Relaxed structures from a DFT study of interstitial H in amorphous In-Ga-Zn oxide (In:Ga:Zn = 1:3:6)

They can include metastable forms and reference structures, such as a clean host or a free molecule. Learned potentials proposed many of the starting structures, and made any amorphous part.

A periodic cell (Ga21HIn7O84Zn42, charge +1), relaxed in r2SCAN:
155
Lattice="12.4726 0 0 0 12.4726 0 0 0 12.4726" pbc="T T T"
O 7.005 8.565 0.012
O 4.144 8.738 0.045
Zn 1.813 2.133 0.095
O 5.904 5.971 0.105
O 2.188 10.897 0.052
O 2.645 5.817 0.176
O 5.65 11.458 0.245
O 11.89 5.72 0.25
Zn 9.463 11.908 0.336
O 8.092 0.849 0.509
Ga 9.919 6.203 0.528
Zn 11.943 8.7 0.492
Ga 2.435 9.124 0.528
Ga 8.751 8.899 0.656
O 11.809 10.63 0.7
O 3.46 0.917 0.797
O 11.08 2.405 1.054
O 7.305 3.678 1.33
In 9.023 2.597 1.452
O 4.642 3.695 1.471
Zn 12.013 0.663 1.602
Zn 6.902 12.269 1.583
O 1.5 3.309 1.669
Zn 2.935 4.735 1.696
Zn 6.572 7.241 1.653
O 8.601 7.182 1.654
Zn 2.368 11.879 1.734
In 11.993 4.285 1.796
O 9.913 4.792 1.794
Ga 4.306 1.99 2.041
O 9.115 10.086 1.984
O 10.314 12.406 2.124
O 1.942 8.79 2.266
O 11.45 8.577 2.427
Ga 10.932 10.469 2.358
O 5.855 1.187 2.521
Ga 6.095 4.299 2.537
O 1.041 0.329 2.748
O 5.326 8.383 2.717
O 0.611 6.085 3.036
O 6.737 11.063 3.031
Zn 8.818 5.811 3.142
Ga 0.511 7.922 3.107
O 6.535 5.925 3.215
Ga 5.27 10.072 3.348
O 3.591 10.983 3.361
O 3.63 5.215 3.458
H 10.736 7.33 3.523
In 1.158 2.219 3.603
O 8.512 1.781 3.665
O 3.367 1.938 3.658
O 11.839 3.436 3.724
Zn 8.201 9.957 3.68
Zn 4.845 6.88 3.875
Zn 2.667 9.312 4.044
Ga 6.687 1.767 4.07
O 11.047 10.903 4.128
In 9.81 0.128 4.225
O 10.468 6.668 4.201
O 5.95 3.48 4.263
Zn 2.147 6.072 4.29
Zn 3.877 0.179 4.463
Zn 3.967 3.6 4.568
O 8.661 4.518 4.593
Zn 11.779 5.203 4.702
O 7.991 8.372 4.682
O 0.836 8.695 4.828
Zn 9.898 3.04 4.936
O 3.264 7.649 4.866
O 5.694 0.79 5.334
O 5.535 9.98 5.279
O 8.431 11.337 5.294
Zn 12.04 10.025 5.46
O 1.265 2.103 5.63
In 7.063 5.191 5.638
Zn 9.558 7.663 5.603
O 10.521 1.259 5.797
O 0.866 5.775 5.773
O 5.765 6.877 5.835
Zn 6.64 11.635 5.832
Ga 6.599 8.538 5.888
O 10.972 4.144 6.246
O 3.427 4.269 6.235
O 3.224 12.103 6.262
Zn 1.36 0.38 6.439
O 10.554 9.103 6.466
Zn 1.073 7.599 6.558
Zn 12.218 2.77 6.71
Zn 3.992 7.166 6.667
Zn 8.985 10.313 6.822
Zn 4.199 10.494 6.762
O 0.292 11.253 6.801
O 8.679 6.434 6.925
Ga 1.873 4.819 7.021
Zn 4.664 0.763 7.162
Zn 11.106 0.036 7.287
O 6.469 4.283 7.363
O 7.545 9.076 7.395
Zn 4.677 3.718 7.546
Zn 9.881 5.05 7.466
O 4.39 8.833 7.585
O 2.529 6.456 7.699
O 5.698 11.638 7.662
O 0.006 1.248 7.885
O 0.385 8.629 8.017
O 0.961 3.832 8.236
Ga 8.219 7.613 8.342
Ga 11.107 9.323 8.274
O 10.092 11.112 8.287
O 4.155 2.049 8.367
Zn 1.164 10.617 8.414
Zn 6.336 5.056 9.149
O 9.805 8.219 9.06
O 10.256 4.676 9.257
Ga 4.191 8.791 9.394
In 1.108 1.849 9.495
Zn 2.926 5.789 9.542
O 7.045 6.823 9.459
Ga 5.942 11.588 9.492
O 4.401 4.444 9.561
Zn 12.185 4.645 9.619
O 2.508 9.644 9.603
O 1.242 12.109 9.786
Zn 0.979 8.27 9.917
O 7.446 0.036 9.985
Zn 9.195 11.675 10.013
Ga 4.27 2.654 10.114
O 11.892 9.753 10.127
O 0.99 6.149 10.155
O 4.062 7.188 10.178
O 5.562 9.86 10.174
O 4.378 12.324 10.305
O 7.225 3.826 10.411
Ga 9.032 4.28 10.566
O 12.245 2.985 10.653
Zn 10.11 9.044 10.743
Zn 2.799 11.285 10.668
O 2.615 2.36 10.828
O 10.546 0.172 11.139
Zn 7.604 1.654 11.13
In 12.383 11.502 11.35
Zn 7.212 6.827 11.365
O 5.508 2.091 11.46
O 9.363 2.701 11.479
Ga 11.121 1.94 11.644
O 8.86 5.783 11.584
O 9.012 10.355 11.656
Ga 4.774 0.447 12.001
Ga 1.012 6.261 12.013
O 1.095 8.172 12.042
Zn 4.243 6.781 12.054
Ga 5.632 9.733 12.053
Zn 6.276 4.042 12.179
O 0.351 0.89 12.286
O 10.257 8 12.351

A periodic cell (Ga21HIn7O84Zn42, charge +1), relaxed in HSE06:
155
Lattice="12.4726 0 0 0 12.4726 0 0 0 12.4726" pbc="T T T"
O 7.015 8.577 0.005
Zn 1.811 2.122 0.082
O 5.912 5.979 0.096
O 4.149 8.743 0.056
O 2.202 10.893 0.066
O 2.645 5.83 0.187
O 5.651 11.462 0.23
O 11.901 5.715 0.264
Zn 9.464 11.9 0.338
O 8.095 0.844 0.512
Ga 9.927 6.203 0.531
Zn 11.945 8.719 0.507
Ga 2.439 9.124 0.532
Ga 8.76 8.898 0.65
O 11.799 10.65 0.7
O 3.468 0.925 0.793
O 11.058 2.405 1.049
O 7.31 3.666 1.338
In 9.013 2.58 1.446
O 4.646 3.696 1.483
Zn 12.003 0.659 1.595
Zn 6.579 7.243 1.649
O 8.607 7.185 1.642
Zn 6.882 12.272 1.58
O 1.499 3.307 1.653
Zn 2.932 4.73 1.696
Zn 2.372 11.885 1.735
In 11.987 4.269 1.782
O 9.918 4.793 1.791
Ga 4.307 1.993 2.04
O 9.121 10.088 1.973
O 10.307 12.41 2.138
O 1.933 8.8 2.265
O 11.455 8.597 2.437
Ga 10.928 10.478 2.364
O 5.852 1.193 2.522
Ga 6.101 4.294 2.54
O 1.041 0.345 2.731
O 5.333 8.385 2.723
O 0.614 6.109 3.045
O 6.732 11.059 3.028
Zn 8.821 5.8 3.136
Ga 0.508 7.936 3.116
O 6.537 5.92 3.2
Ga 5.275 10.069 3.354
O 3.604 10.979 3.372
O 3.622 5.218 3.461
H 10.739 7.317 3.523
In 1.167 2.219 3.587
O 8.51 1.778 3.671
O 3.367 1.939 3.65
O 11.88 3.445 3.7
Zn 8.204 9.964 3.671
Zn 4.845 6.876 3.867
Zn 2.662 9.31 4.037
Ga 6.686 1.771 4.065
O 11.061 10.924 4.126
In 9.812 0.129 4.231
O 10.469 6.66 4.196
O 5.951 3.478 4.258
Zn 2.144 6.088 4.292
Zn 3.882 0.183 4.467
Zn 3.972 3.609 4.559
O 8.64 4.522 4.607
Zn 11.791 5.191 4.691
O 8.006 8.376 4.672
O 0.839 8.702 4.834
O 3.269 7.654 4.865
Zn 9.848 3.029 4.976
O 5.707 0.791 5.327
O 5.552 9.974 5.281
O 8.441 11.336 5.288
Zn 12.039 10.032 5.462
O 1.242 2.071 5.602
Zn 9.563 7.656 5.598
In 7.065 5.201 5.653
O 10.483 1.253 5.81
O 0.866 5.774 5.779
O 5.776 6.88 5.826
Zn 6.649 11.638 5.819
Ga 6.619 8.531 5.869
O 10.967 4.131 6.232
O 3.407 4.218 6.241
O 3.236 12.107 6.266
Zn 1.364 0.367 6.438
O 10.555 9.1 6.461
Zn 1.065 7.596 6.563
Zn 12.227 2.761 6.696
Zn 3.997 7.193 6.662
Zn 8.986 10.304 6.817
Zn 4.235 10.503 6.768
O 0.283 11.251 6.816
O 8.691 6.431 6.928
Ga 1.874 4.817 7.017
Zn 4.682 0.755 7.158
Zn 11.106 0.04 7.298
O 6.466 4.298 7.36
O 7.549 9.059 7.382
Zn 9.891 5.039 7.466
Zn 4.674 3.725 7.552
O 4.359 8.843 7.601
O 2.541 6.443 7.689
O 5.717 11.636 7.667
O 0.015 1.248 7.886
O 0.368 8.62 8.024
O 0.953 3.834 8.227
Ga 8.221 7.607 8.338
Ga 11.096 9.318 8.266
O 10.087 11.105 8.285
O 4.225 2.043 8.374
Zn 1.127 10.614 8.446
O 9.8 8.223 9.055
Zn 6.339 5.05 9.153
O 10.255 4.676 9.259
Ga 4.174 8.801 9.405
In 1.083 1.847 9.502
Zn 2.928 5.799 9.538
O 7.061 6.815 9.46
Ga 5.932 11.589 9.497
O 4.396 4.441 9.559
Zn 12.189 4.644 9.621
O 2.494 9.646 9.617
O 1.218 12.114 9.806
Zn 0.971 8.269 9.926
O 7.437 0.031 9.985
Zn 9.185 11.665 10.012
Ga 4.267 2.652 10.11
O 11.894 9.766 10.121
O 0.989 6.152 10.17
O 4.049 7.199 10.184
O 5.547 9.865 10.178
O 4.369 12.314 10.31
O 7.231 3.833 10.42
O 12.233 2.977 10.65
Ga 9.036 4.28 10.568
Zn 10.126 9.028 10.742
Zn 2.778 11.289 10.677
O 2.606 2.348 10.803
O 10.536 0.176 11.137
Zn 7.602 1.65 11.124
In 12.354 11.513 11.347
Zn 7.231 6.83 11.366
O 5.499 2.089 11.455
O 9.358 2.698 11.469
Ga 11.108 1.94 11.643
O 8.879 5.781 11.585
O 9.027 10.347 11.646
Ga 4.771 0.449 11.994
Ga 1.015 6.27 12.025
Zn 4.244 6.786 12.056
O 1.093 8.176 12.058
Ga 5.633 9.733 12.053
Zn 6.288 4.052 12.185
O 0.334 0.892 12.28
O 10.269 7.999 12.357

A periodic cell (Ga21HIn7O84Zn42, charge -1), relaxed in r2SCAN:
155
Lattice="12.4726 0 0 0 12.4726 0 0 0 12.4726" pbc="T T T"
O 5.883 6.002 0.038
O 7.051 8.594 0.032
O 11.903 5.678 0.2
O 2.647 5.832 0.181
O 5.742 11.477 0.207
Zn 1.892 1.978 0.261
Ga 2.488 9.298 0.343
Zn 9.56 11.934 0.347
O 8.152 0.876 0.519
Ga 10.014 6.261 0.509
Zn 12.103 8.831 0.623
Ga 8.818 8.958 0.682
O 11.71 10.771 0.674
O 3.558 0.887 0.836
O 11.107 2.505 0.944
In 9.075 2.729 1.268
O 7.325 3.732 1.28
O 4.652 3.667 1.513
Zn 11.986 0.779 1.55
Zn 6.556 7.31 1.641
Zn 6.951 12.297 1.613
O 1.498 3.33 1.748
Zn 2.94 4.703 1.666
O 8.624 7.253 1.658
In 12.031 4.319 1.846
O 9.953 4.877 1.807
Zn 2.301 11.611 1.909
O 9.123 10.187 2.002
Ga 4.336 1.952 2.114
O 1.917 9.605 2.054
O 10.331 0.053 2.206
O 1.167 0.578 2.421
O 11.5 8.763 2.429
Ga 10.95 10.584 2.399
Ga 6.125 4.328 2.509
O 5.956 1.261 2.564
O 5.261 8.476 2.666
O 0.492 6.083 2.93
O 6.369 6.002 3.12
O 6.722 11.085 3.051
Zn 9.006 6.062 3.168
O 3.509 5.258 3.438
Ga 5.199 10.14 3.369
O 3.659 11.172 3.417
Ga 12.048 7.546 3.607
O 3.412 1.986 3.746
In 1.188 2.218 3.73
O 11.656 3.31 3.72
Zn 8.183 9.982 3.684
Zn 4.736 6.931 3.779
Zn 2.293 9.036 3.776
O 8.531 1.844 3.896
Ga 6.692 1.828 4.157
Zn 1.988 6.12 4.2
O 11.133 10.992 4.169
In 9.874 0.192 4.32
O 5.981 3.558 4.264
O 10.637 6.642 4.386
O 8.567 4.76 4.491
Zn 3.894 0.23 4.565
Zn 3.968 3.703 4.556
Zn 9.714 3.213 4.724
O 8.009 8.374 4.678
H 1.032 0.552 4.83
O 3.171 7.681 4.755
Zn 11.711 4.986 4.858
O 0.618 8.515 4.863
O 5.564 10.013 5.287
O 8.458 11.36 5.293
O 5.719 0.855 5.419
Zn 12.011 9.999 5.497
O 1.279 3.105 5.641
In 6.962 5.256 5.602
Zn 9.561 7.64 5.631
O 0.765 5.762 5.737
O 5.709 6.939 5.775
Zn 6.654 11.664 5.797
Ga 6.601 8.558 5.883
O 10.643 1.129 5.966
O 3.656 4.474 6.236
O 10.72 3.978 6.27
Zn 1.393 0.22 6.351
Zn 12.015 2.533 6.411
O 3.287 12.117 6.386
O 10.506 9.116 6.501
Zn 3.913 7.133 6.584
Zn 0.988 7.474 6.661
Ga 1.857 4.567 6.756
Zn 8.986 10.364 6.846
Zn 4.237 10.476 6.772
O 0.281 11.121 6.892
O 8.627 6.482 6.971
Zn 4.711 0.76 7.276
O 6.539 4.318 7.372
O 7.541 9.116 7.394
Zn 11.273 12.443 7.414
Zn 9.75 5.03 7.47
O 2.448 6.426 7.548
O 4.414 8.79 7.547
Zn 4.727 3.742 7.593
O 0.31 1.272 7.675
O 5.766 11.634 7.668
O 0.321 8.55 8.074
Ga 11.1 9.331 8.298
O 10.115 11.114 8.326
O 4.127 2.089 8.4
Ga 8.213 7.679 8.379
O 1.406 4.018 8.485
Zn 1.178 10.562 8.465
Zn 6.34 5.127 9.148
O 9.779 8.287 9.134
O 10.279 4.793 9.246
Zn 2.768 5.649 9.335
In 1.262 1.953 9.393
Ga 4.192 8.737 9.356
O 7.012 6.906 9.489
Ga 6.015 11.554 9.489
O 4.453 4.464 9.599
Zn 12.24 4.691 9.558
O 2.546 9.66 9.57
O 1.27 12.191 9.687
Zn 1.004 8.255 9.929
O 7.5 0.029 9.981
Zn 9.242 11.66 10.043
O 3.864 7.13 10.078
O 5.585 9.828 10.14
O 11.957 9.821 10.133
Ga 4.282 2.693 10.162
O 0.922 6.219 10.176
O 4.49 12.364 10.282
O 12.148 2.925 10.35
O 7.264 3.911 10.387
Ga 9.065 4.346 10.543
Zn 2.865 11.402 10.494
Zn 10.237 9.084 10.815
O 2.665 2.318 10.922
O 10.573 0.186 11.116
Zn 7.634 1.639 11.128
In 0.038 11.564 11.349
O 9.374 2.737 11.43
Zn 7.256 6.861 11.39
Ga 11.175 1.961 11.536
O 5.583 2.112 11.454
O 8.911 5.837 11.597
O 9.04 10.363 11.68
Zn 4.209 6.751 11.922
Ga 4.819 0.467 12.008
Ga 1.018 6.299 12.027
Ga 5.683 9.748 12.027
Zn 6.273 4.081 12.133
O 1.135 8.213 12.06
O 0.327 1 12.19
O 2.128 11.036 12.269
O 10.376 8.066 12.432
O 4.165 8.76 12.39

A periodic cell (Ga21HIn7O84Zn42, charge -1), relaxed in HSE06:
155
Lattice="12.4726 0 0 0 12.4726 0 0 0 12.4726" pbc="T T T"
O 5.888 6.014 0.019
O 7.059 8.609 0.021
Zn 1.896 1.984 0.242
O 11.916 5.689 0.218
O 2.648 5.843 0.197
O 5.745 11.492 0.198
Ga 2.488 9.304 0.344
Zn 9.563 11.941 0.356
O 8.16 0.892 0.514
Ga 10.023 6.268 0.498
Zn 12.107 8.835 0.64
Ga 8.825 8.962 0.673
O 11.714 10.775 0.687
O 3.563 0.909 0.826
O 11.097 2.513 0.932
In 9.075 2.768 1.187
O 7.319 3.727 1.275
O 4.648 3.667 1.528
Zn 11.973 0.791 1.561
Zn 6.561 7.31 1.634
O 8.629 7.254 1.637
Zn 6.94 12.317 1.612
O 1.486 3.327 1.743
Zn 2.933 4.697 1.673
In 12.028 4.319 1.845
O 9.954 4.878 1.785
Zn 2.267 11.599 1.928
O 9.125 10.182 1.996
Ga 4.336 1.953 2.117
O 1.917 9.596 2.052
O 10.328 0.047 2.227
O 1.143 0.57 2.448
O 11.504 8.764 2.443
Ga 10.943 10.583 2.407
Ga 6.125 4.32 2.51
O 5.956 1.274 2.57
O 5.271 8.481 2.665
O 0.484 6.077 2.946
O 6.716 11.088 3.046
O 6.354 5.997 3.1
Zn 9.021 6.066 3.154
O 3.497 5.262 3.441
Ga 5.202 10.139 3.371
O 3.653 11.15 3.43
Ga 12.047 7.543 3.614
O 3.404 1.981 3.738
In 1.186 2.219 3.724
O 11.652 3.308 3.697
Zn 8.184 9.995 3.682
Zn 4.731 6.932 3.763
Zn 2.287 9.057 3.79
O 8.515 1.818 3.979
Ga 6.683 1.827 4.169
Zn 1.985 6.13 4.212
O 11.114 10.981 4.176
In 9.87 0.185 4.335
O 5.98 3.558 4.263
O 10.639 6.636 4.383
Zn 3.966 3.706 4.541
O 8.546 4.776 4.478
Zn 3.866 0.224 4.57
Zn 9.689 3.226 4.705
O 3.173 7.689 4.747
O 8.023 8.375 4.664
H 1.067 0.553 4.833
Zn 11.727 4.97 4.854
O 0.617 8.513 4.867
O 5.579 10.002 5.286
O 8.458 11.354 5.3
O 5.707 0.846 5.413
Zn 12.008 9.999 5.503
O 1.244 3.116 5.615
In 6.955 5.256 5.593
Zn 9.564 7.633 5.629
O 0.764 5.76 5.747
O 5.72 6.938 5.765
Zn 6.655 11.666 5.789
Ga 6.621 8.548 5.862
O 10.659 1.093 5.972
O 10.706 3.961 6.247
O 3.637 4.422 6.236
Zn 1.397 0.203 6.37
Zn 12.003 2.507 6.396
O 3.293 12.108 6.395
O 10.506 9.108 6.504
Zn 3.916 7.165 6.574
Zn 0.988 7.464 6.676
Ga 1.851 4.553 6.75
Zn 8.988 10.354 6.848
Zn 4.27 10.477 6.776
O 0.283 11.107 6.908
O 8.645 6.479 6.975
Zn 4.721 0.75 7.263
O 6.548 4.329 7.357
O 7.546 9.095 7.38
Zn 11.282 12.431 7.424
Zn 9.749 5.005 7.458
O 2.464 6.415 7.534
Zn 4.737 3.746 7.589
O 4.394 8.796 7.564
O 0.32 1.269 7.682
O 5.781 11.63 7.674
O 0.303 8.53 8.09
Ga 11.091 9.318 8.294
O 10.116 11.101 8.332
O 4.19 2.084 8.4
Ga 8.222 7.671 8.373
O 1.392 4.011 8.473
Zn 1.131 10.565 8.518
Zn 6.349 5.121 9.142
O 9.775 8.294 9.14
O 10.284 4.785 9.235
Zn 2.777 5.66 9.325
In 1.247 1.958 9.393
Ga 4.18 8.748 9.368
O 7.033 6.895 9.485
Ga 6.008 11.559 9.493
O 4.457 4.464 9.588
Zn 12.247 4.689 9.557
O 2.537 9.665 9.585
O 1.252 12.205 9.714
Zn 1.009 8.249 9.938
O 7.498 0.026 9.976
Zn 9.244 11.663 10.048
Ga 4.283 2.695 10.147
O 3.852 7.144 10.088
O 5.574 9.837 10.146
O 11.972 9.841 10.132
O 0.929 6.213 10.19
O 4.485 12.358 10.29
O 12.152 2.922 10.357
O 7.276 3.91 10.384
Ga 9.072 4.351 10.528
Zn 2.852 11.409 10.502
Zn 10.258 9.091 10.816
O 2.662 2.322 10.894
O 10.579 0.189 11.124
Zn 7.625 1.639 11.111
O 5.576 2.118 11.443
O 9.382 2.742 11.409
Zn 7.272 6.869 11.387
In 0.037 11.571 11.371
Ga 11.183 1.956 11.535
O 8.927 5.833 11.589
O 9.058 10.367 11.678
Zn 4.205 6.764 11.93
Ga 4.816 0.478 12.004
Ga 1.027 6.304 12.036
Ga 5.686 9.759 12.029
Zn 6.275 4.097 12.125
O 1.136 8.214 12.071
O 0.322 1.001 12.207
O 2.122 11.038 12.28
O 10.384 8.07 12.431
O 4.167 8.778 12.398

A periodic cell (Ga21HIn7O84Zn42, charge -1), relaxed in r2SCAN:
155
Lattice="12.4726 0 0 0 12.4726 0 0 0 12.4726" pbc="T T T"
O 5.908 6.019 0.048
O 10.431 8.111 0.012
O 0.313 0.939 0.063
Zn 1.913 2.034 0.144
O 11.96 5.658 0.092
O 2.732 5.779 0.091
O 5.686 11.491 0.131
Ga 2.543 9.25 0.339
Zn 9.423 11.928 0.315
O 7.996 0.81 0.447
Ga 10.064 6.315 0.49
Ga 8.784 8.957 0.645
O 3.576 1.011 0.742
Zn 12.223 8.732 0.751
O 12.026 10.745 0.858
O 10.929 2.619 0.996
O 7.421 3.806 1.273
In 8.91 2.45 1.437
O 4.738 3.654 1.46
Zn 2.999 4.649 1.592
Zn 6.52 7.313 1.629
O 8.515 7.335 1.623
Zn 6.831 12.206 1.587
O 1.464 3.308 1.688
Zn 1.42 11.334 1.683
Zn 11.845 0.981 1.757
In 12.036 4.454 1.855
O 10.086 5.195 1.923
O 1.87 9.397 2.032
O 9.087 10.185 1.96
O 10.193 0.003 2.067
Ga 4.384 1.934 2.092
Ga 10.892 10.555 2.369
Ga 6.175 4.341 2.492
O 11.394 8.726 2.468
O 6.021 1.262 2.556
O 5.198 8.383 2.65
O 0.595 6.22 2.839
O 1.568 0.108 3.042
O 6.646 10.964 2.976
O 6.353 5.999 3.163
Zn 9.057 6.308 3.209
H 11.871 1.284 3.355
O 3.507 5.138 3.396
In 1.119 2.163 3.541
Ga 5.237 9.967 3.511
Ga 12.136 7.601 3.628
O 8.636 1.945 3.666
O 3.405 1.953 3.661
Zn 8.175 9.962 3.665
O 11.716 3.604 3.767
Zn 4.69 6.841 3.757
Zn 2.38 9.06 3.854
Ga 6.776 1.854 4.136
Zn 1.999 6.024 4.149
O 3.609 10.576 4.114
O 11.233 11.058 4.085
O 6.014 3.563 4.24
Zn 3.068 12.437 4.229
In 9.939 0.227 4.262
O 8.61 4.881 4.426
Zn 9.795 3.383 4.509
Zn 3.976 3.593 4.515
O 10.748 6.736 4.48
O 8.146 8.295 4.633
O 3.155 7.523 4.769
O 0.679 8.562 4.905
Zn 11.666 5.106 5.006
O 8.536 11.328 5.185
O 5.836 9.965 5.34
In 6.982 5.271 5.524
Zn 12.118 10.127 5.47
O 6.168 1.002 5.592
O 1.18 2.262 5.584
Zn 9.681 7.701 5.728
O 0.865 5.65 5.763
O 5.774 6.962 5.845
Ga 6.789 8.497 5.896
Zn 6.764 11.684 5.86
O 10.552 1.053 6.004
O 3.526 4.187 6.228
O 3.228 12.335 6.216
O 10.653 3.959 6.262
Zn 11.874 2.498 6.413
Zn 4.177 10.579 6.412
Zn 1.432 0.568 6.54
O 10.623 9.222 6.495
Zn 3.97 7.253 6.567
Zn 1.1 7.511 6.616
Zn 9.068 10.422 6.799
O 0.414 11.304 6.82
Ga 1.936 4.689 6.947
Zn 4.762 0.868 6.985
O 8.722 6.504 6.995
O 6.565 4.41 7.337
O 4.165 8.974 7.434
O 7.688 9.116 7.399
Zn 11.24 12.425 7.449
Zn 4.819 3.721 7.525
Zn 9.728 4.983 7.522
O 2.55 6.415 7.568
O 5.667 11.658 7.573
O 0.067 1.342 7.854
O 0.409 8.608 8.042
O 4.274 2.066 8.338
Ga 11.163 9.343 8.309
O 1.22 3.946 8.436
Ga 8.31 7.676 8.412
Zn 1.237 10.639 8.403
O 10.131 11.097 8.36
Zn 6.327 5.204 9.12
O 9.905 8.235 9.141
O 10.296 4.712 9.281
Ga 4.16 8.873 9.252
In 1.171 1.984 9.45
Zn 2.887 5.773 9.42
Ga 5.943 11.64 9.371
O 4.433 4.495 9.531
O 7.066 6.947 9.488
Zn 12.226 4.692 9.648
O 2.513 9.735 9.595
O 1.221 12.253 9.759
O 7.482 0.02 9.912
Zn 1.02 8.318 9.94
O 4.01 7.246 10.014
O 5.56 9.906 10.039
Zn 9.228 11.662 10.04
Ga 4.305 2.697 10.069
O 1.015 6.224 10.119
O 11.988 9.84 10.143
O 4.443 12.419 10.242
O 7.237 4.017 10.386
Zn 2.837 11.458 10.527
O 12.245 2.98 10.645
Ga 9.049 4.342 10.581
O 2.675 2.364 10.842
Zn 10.314 9.033 10.828
Zn 7.6 1.642 11.037
O 10.59 0.203 11.18
O 5.605 2.149 11.374
O 9.304 2.673 11.356
Zn 7.286 6.858 11.393
In 12.465 11.589 11.389
Ga 11.087 2.005 11.641
O 8.974 5.879 11.578
O 9.121 10.361 11.643
Zn 4.273 6.797 11.874
Ga 5.689 9.782 11.913
Ga 4.818 0.52 11.954
Ga 1.09 6.271 11.979
O 1.174 8.176 12.034
Zn 6.274 4.075 12.15
O 2.071 10.972 12.256
O 7.053 8.643 12.388
O 4.21 8.77 12.36

A periodic cell (Ga21HIn7O84Zn42, charge -1), relaxed in HSE06:
155
Lattice="12.4726 0 0 0 12.4726 0 0 0 12.4726" pbc="T T T"
O 10.446 8.114 0.023
O 0.31 0.946 0.064
Zn 1.912 2.03 0.126
O 11.985 5.642 0.094
O 2.738 5.786 0.103
O 5.922 6.028 0.054
O 5.669 11.49 0.116
Ga 2.541 9.257 0.336
Zn 9.43 11.911 0.325
O 7.984 0.778 0.433
Ga 10.102 6.319 0.479
Ga 8.789 8.959 0.646
O 3.593 1.031 0.724
Zn 12.232 8.759 0.771
O 12.009 10.776 0.876
O 10.855 2.63 0.959
O 7.446 3.763 1.294
In 8.876 2.348 1.493
O 4.752 3.656 1.469
Zn 3.001 4.639 1.595
Zn 6.525 7.309 1.633
O 8.505 7.36 1.628
Zn 6.795 12.185 1.579
Zn 11.801 1.011 1.722
O 1.454 3.303 1.689
Zn 1.422 11.338 1.682
In 12.032 4.454 1.862
O 10.133 5.269 1.944
O 1.869 9.4 2.025
O 9.103 10.196 1.955
O 10.147 0.048 2.096
Ga 4.398 1.937 2.082
Ga 10.894 10.561 2.387
Ga 6.194 4.328 2.494
O 11.409 8.745 2.49
O 6.029 1.258 2.555
O 5.195 8.372 2.648
O 0.589 6.217 2.858
O 1.597 0.094 3.05
O 6.639 10.94 2.968
O 6.345 5.982 3.16
Zn 9.068 6.334 3.215
H 11.9 1.296 3.322
O 3.494 5.135 3.399
In 1.136 2.129 3.511
Ga 5.241 9.944 3.518
O 3.42 1.95 3.644
Ga 12.134 7.601 3.638
O 8.62 1.94 3.692
Zn 4.679 6.828 3.738
Zn 8.178 9.964 3.662
O 11.693 3.6 3.752
Zn 2.378 9.066 3.85
Ga 6.759 1.848 4.144
O 3.624 10.564 4.12
O 11.237 11.085 4.087
O 6.013 3.556 4.24
Zn 1.996 6.029 4.161
Zn 3.094 12.431 4.232
In 9.925 0.222 4.283
O 8.598 4.901 4.429
Zn 9.781 3.405 4.506
Zn 3.969 3.594 4.509
O 10.76 6.743 4.501
O 8.16 8.298 4.632
O 3.157 7.525 4.761
O 0.68 8.566 4.907
Zn 11.679 5.099 4.993
O 8.536 11.325 5.19
O 5.846 9.948 5.338
O 1.161 2.22 5.539
In 6.97 5.269 5.512
Zn 12.114 10.131 5.472
O 6.159 0.988 5.587
Zn 9.684 7.697 5.741
O 0.865 5.649 5.775
O 5.786 6.962 5.84
Ga 6.806 8.487 5.891
Zn 6.759 11.675 5.856
O 10.535 1.046 6.01
O 3.499 4.139 6.235
O 3.226 12.325 6.217
O 10.659 3.956 6.252
Zn 11.872 2.48 6.382
Zn 4.186 10.57 6.409
Zn 1.425 0.552 6.527
O 10.624 9.226 6.497
Zn 3.977 7.274 6.553
Zn 1.093 7.513 6.624
Zn 9.069 10.415 6.806
O 0.4 11.299 6.836
Zn 4.758 0.846 6.992
Ga 1.939 4.702 6.959
O 8.742 6.51 7.015
O 6.558 4.433 7.321
O 4.146 8.976 7.444
O 7.695 9.105 7.393
Zn 4.817 3.73 7.524
Zn 9.74 4.973 7.515
Zn 11.244 12.434 7.459
O 2.563 6.417 7.56
O 5.669 11.641 7.572
O 0.081 1.35 7.848
O 0.392 8.603 8.054
O 4.351 2.062 8.345
Ga 11.155 9.346 8.307
O 1.214 3.951 8.437
Ga 8.319 7.679 8.418
Zn 1.194 10.645 8.444
O 10.134 11.098 8.363
Zn 6.324 5.222 9.11
O 9.904 8.254 9.15
O 10.296 4.744 9.283
Ga 4.149 8.875 9.257
Zn 2.892 5.789 9.419
Ga 5.933 11.629 9.367
In 1.15 1.995 9.451
O 4.426 4.497 9.513
O 7.081 6.957 9.496
O 2.506 9.734 9.602
Zn 12.226 4.696 9.653
O 1.205 12.267 9.774
Zn 1.017 8.32 9.948
O 7.476 12.467 9.901
O 4.009 7.255 10.027
O 5.547 9.904 10.039
Zn 9.227 11.651 10.044
Ga 4.31 2.705 10.06
O 1.022 6.229 10.132
O 12 9.863 10.146
O 4.437 12.406 10.238
O 7.229 4.066 10.393
Zn 2.822 11.46 10.524
O 12.229 2.972 10.639
Ga 9.044 4.347 10.566
O 2.673 2.362 10.816
Zn 10.34 9.036 10.837
Zn 7.597 1.618 11.017
O 10.588 0.197 11.194
O 9.287 2.646 11.244
O 5.611 2.146 11.357
Zn 7.309 6.858 11.4
In 12.463 11.608 11.402
Ga 11.04 2.014 11.613
O 8.993 5.864 11.596
O 9.136 10.352 11.645
Ga 4.82 0.526 11.934
Zn 4.281 6.804 11.889
Ga 5.689 9.778 11.907
Ga 1.103 6.277 11.986
O 1.171 8.178 12.048
Zn 6.315 4.086 12.162
O 2.059 10.973 12.256
O 7.063 8.659 12.376
O 4.208 8.781 12.368
